Relaxed structures from a DFT study of CHCHCHCHC adsorbed on Mo(321)

They can include metastable forms and reference structures, such as a clean host or a free molecule. Learned potentials proposed many of the starting structures, and made any amorphous part.

A slab (C5H4Mo66), relaxed in rev-vdW-DF2 with the first 30 atoms held:
75
Lattice="9.9571 0 0 -1.9914 11.1768 0 0 0 25" pbc="T T F"
Mo 0 0 6
Mo 7.966 1.863 6
Mo 5.974 3.726 6
Mo 3.983 5.588 6
Mo 1.991 7.451 6
Mo 0 9.314 6
Mo 2.987 0.532 6.841
Mo 0.996 2.395 6.841
Mo 8.961 4.258 6.841
Mo 6.97 6.121 6.841
Mo 4.978 7.983 6.841
Mo 2.987 9.846 6.841
Mo 5.974 1.065 7.683
Mo 3.983 2.927 7.683
Mo 1.991 4.79 7.683
Mo 0 6.653 7.683
Mo 7.966 8.516 7.683
Mo 5.974 10.379 7.683
Mo 8.961 1.597 8.525
Mo 6.97 3.46 8.525
Mo 4.978 5.322 8.525
Mo 2.987 7.185 8.525
Mo 0.996 9.048 8.525
Mo -0.996 10.911 8.525
Mo 3.983 0.266 9.366
Mo 1.991 2.129 9.366
Mo 0 3.992 9.366
Mo 7.966 5.854 9.366
Mo 5.974 7.717 9.366
Mo 3.983 9.58 9.366
Mo 6.989 0.796 10.221
Mo 4.997 2.659 10.206
Mo 3.004 4.516 10.211
Mo 1.009 6.383 10.207
Mo -0.988 8.248 10.213
Mo 6.985 10.097 10.211
Mo 0.039 1.298 11.072
Mo 8.007 3.168 11.069
Mo 6.012 5.033 11.066
Mo 4.016 6.909 11.072
Mo 2.034 8.771 11.08
Mo 0.031 10.607 11.091
Mo 3.035 1.826 11.916
Mo 1.036 3.707 11.896
Mo -0.975 5.546 11.897
Mo 6.989 7.428 11.861
Mo 5.047 9.313 11.883
Mo 3.045 11.144 11.897
Mo 0.036 7.919 12.736
Mo 7.992 0.532 12.762
Mo 5.999 2.382 12.765
Mo 4.019 4.253 12.755
Mo 2.039 6.071 12.752
Mo 7.994 9.841 12.809
Mo 0.975 1.172 13.53
Mo 8.939 2.94 13.505
Mo 6.952 4.802 13.49
Mo 4.981 6.68 13.481
Mo 2.949 8.497 13.576
Mo 0.938 10.401 13.636
Mo 3.977 1.632 14.234
Mo 1.993 3.462 14.247
Mo 0.011 5.263 14.218
Mo 7.962 7.174 14.243
Mo 5.88 9.019 14.229
Mo 3.944 10.903 14.199
C 1.129 8.455 14.533
C -0.916 10.479 14.727
H 0.709 0.279 15.25
C 0.207 7.678 15.323
C -1.624 9.419 15.45
H 0.641 6.788 15.855
C -1.01 8.198 15.919
H 7.495 9.769 16.084
H 8.575 7.741 16.841

A slab (C5H4Mo66), relaxed in rev-vdW-DF2 with the first 30 atoms held:
75
Lattice="9.9571 0 0 -1.9914 11.1768 0 0 0 25" pbc="T T F"
Mo 0 0 6
Mo 7.966 1.863 6
Mo 5.974 3.726 6
Mo 3.983 5.588 6
Mo 1.991 7.451 6
Mo 0 9.314 6
Mo 2.987 0.532 6.841
Mo 0.996 2.395 6.841
Mo 8.961 4.258 6.841
Mo 6.97 6.121 6.841
Mo 4.978 7.983 6.841
Mo 2.987 9.846 6.841
Mo 5.974 1.065 7.683
Mo 3.983 2.927 7.683
Mo 1.991 4.79 7.683
Mo 0 6.653 7.683
Mo 7.966 8.516 7.683
Mo 5.974 10.379 7.683
Mo 8.961 1.597 8.525
Mo 6.97 3.46 8.525
Mo 4.978 5.322 8.525
Mo 2.987 7.185 8.525
Mo 0.996 9.048 8.525
Mo -0.996 10.911 8.525
Mo 3.983 0.266 9.366
Mo 1.991 2.129 9.366
Mo 0 3.992 9.366
Mo 7.966 5.854 9.366
Mo 5.974 7.717 9.366
Mo 3.983 9.58 9.366
Mo 6.988 0.79 10.22
Mo 5.003 2.665 10.209
Mo 3.003 4.535 10.221
Mo 1.007 6.384 10.191
Mo -0.976 8.241 10.222
Mo 6.99 10.108 10.216
Mo 2.015 8.764 11.049
Mo 0.039 1.303 11.077
Mo 8.005 3.159 11.067
Mo 6.019 5.044 11.073
Mo 4.016 6.898 11.064
Mo 0.031 10.623 11.062
Mo 4.988 0.012 11.864
Mo 3.015 1.837 11.907
Mo 1.038 3.713 11.91
Mo -0.961 5.571 11.907
Mo 7.015 7.449 11.904
Mo 5.004 9.305 11.905
Mo 4.054 4.195 12.746
Mo 7.976 0.488 12.784
Mo 6.011 2.353 12.786
Mo 2 6.13 12.774
Mo 0.027 7.971 12.774
Mo 8.004 9.863 12.791
Mo 0.943 1.062 13.496
Mo 8.954 2.922 13.489
Mo 6.979 4.807 13.474
Mo 2.971 8.638 13.49
Mo 0.987 10.425 13.478
Mo 4.885 6.616 13.571
Mo 3.944 1.564 14.243
Mo 2.047 3.522 14.224
Mo -0.088 5.321 14.232
Mo 7.926 7.154 14.238
Mo 5.968 9.002 14.263
Mo 3.932 10.899 14.36
C 3.164 5.392 14.454
H 2.78 7.931 15.373
C 3.894 6.079 15.491
C 3.857 7.53 15.471
C 4.687 9.81 16.008
H 4.474 5.541 16.252
C 4.719 8.425 16.255
H 5.221 10.443 16.742
H 5.266 7.997 17.107

A slab (C5H4Mo66), relaxed in rev-vdW-DF2 with the first 30 atoms held:
75
Lattice="9.9571 0 0 -1.9914 11.1768 0 0 0 25" pbc="T T F"
Mo 0 0 6
Mo 7.966 1.863 6
Mo 5.974 3.726 6
Mo 3.983 5.588 6
Mo 1.991 7.451 6
Mo 0 9.314 6
Mo 2.987 0.532 6.841
Mo 0.996 2.395 6.841
Mo 8.961 4.258 6.841
Mo 6.97 6.121 6.841
Mo 4.978 7.983 6.841
Mo 2.987 9.846 6.841
Mo 5.974 1.065 7.683
Mo 3.983 2.927 7.683
Mo 1.991 4.79 7.683
Mo 0 6.653 7.683
Mo 7.966 8.516 7.683
Mo 5.974 10.379 7.683
Mo 8.961 1.597 8.525
Mo 6.97 3.46 8.525
Mo 4.978 5.322 8.525
Mo 2.987 7.185 8.525
Mo 0.996 9.048 8.525
Mo -0.996 10.911 8.525
Mo 3.983 0.266 9.366
Mo 1.991 2.129 9.366
Mo 0 3.992 9.366
Mo 7.966 5.854 9.366
Mo 5.974 7.717 9.366
Mo 3.983 9.58 9.366
Mo 6.975 0.802 10.216
Mo 4.99 2.669 10.207
Mo 2.996 4.52 10.204
Mo 1.015 6.377 10.219
Mo -0.976 8.237 10.214
Mo 6.993 10.092 10.194
Mo 0.05 1.309 11.052
Mo 8.008 3.168 11.086
Mo 6.008 5.025 11.078
Mo 4.01 6.899 11.062
Mo 2.029 8.756 11.064
Mo 0.045 10.613 11.059
Mo 5 0.002 11.913
Mo 3.018 1.859 11.866
Mo 1.04 3.727 11.897
Mo -0.957 5.564 11.908
Mo 7.003 7.426 11.904
Mo 4.995 9.3 11.916
Mo 8.088 0.441 12.703
Mo 6.031 2.392 12.821
Mo 3.964 4.247 12.784
Mo 2.003 6.126 12.788
Mo 0.026 7.97 12.771
Mo 8.007 9.813 12.767
Mo 1.052 1.069 13.459
Mo 8.912 2.886 13.537
Mo 4.93 6.77 13.48
Mo 2.94 8.533 13.499
Mo 1.005 10.349 13.481
Mo 6.921 4.859 13.557
Mo 1.839 3.429 14.24
Mo -0.061 5.283 14.236
Mo 7.932 7.149 14.232
Mo 5.933 9.024 14.235
Mo 3.921 1.642 14.326
Mo 4.016 11.043 14.303
C 7.372 1.628 14.359
C 5.236 3.504 14.553
H 4.719 4.572 14.61
C 7.016 1.312 15.715
C 5.012 2.867 15.841
C 5.77 1.731 16.279
H 7.743 0.823 16.375
H 4.37 3.354 16.585
H 5.519 1.34 17.269
